Relaxed surfaces of MgCN2 (R-3m)

Miller indices refer to the conventional cell with roughly a = 3.3 Å, c = 14.1 Å. A slab's termination, or an adsorbate's site, needn't be the most stable one. Unless it was free, the lattice is the bulk crystal's, which may come from another functional.

A (01-12) slab (6 C, 6 Mg and 12 N atoms), relaxed in r2SCAN:
24
Lattice="3.2641 0 0 0 5.0716 0 0 0 28.3509" pbc="T T F"
N 0 0.412 7.289
C 0 1.58 7.613
Mg 1.632 4.184 7.746
N 0 2.766 7.969
N 1.632 4.384 9.877
Mg 0 2.995 10.233
C 1.632 0.466 10.276
N 1.632 1.62 10.675
N 0 3.319 12.432
Mg 1.632 1.934 12.871
C 0 4.462 12.867
N 0 0.534 13.3
N 1.632 2.256 15.051
Mg 0 0.856 15.48
C 1.632 3.4 15.484
N 1.632 4.543 15.919
N 0 1.171 17.676
C 0 2.324 18.075
Mg 1.632 4.867 18.117
N 0 3.478 18.474
N 1.632 0.025 20.382
Mg 0 3.678 20.604
C 1.632 1.21 20.738
N 1.632 2.379 21.062
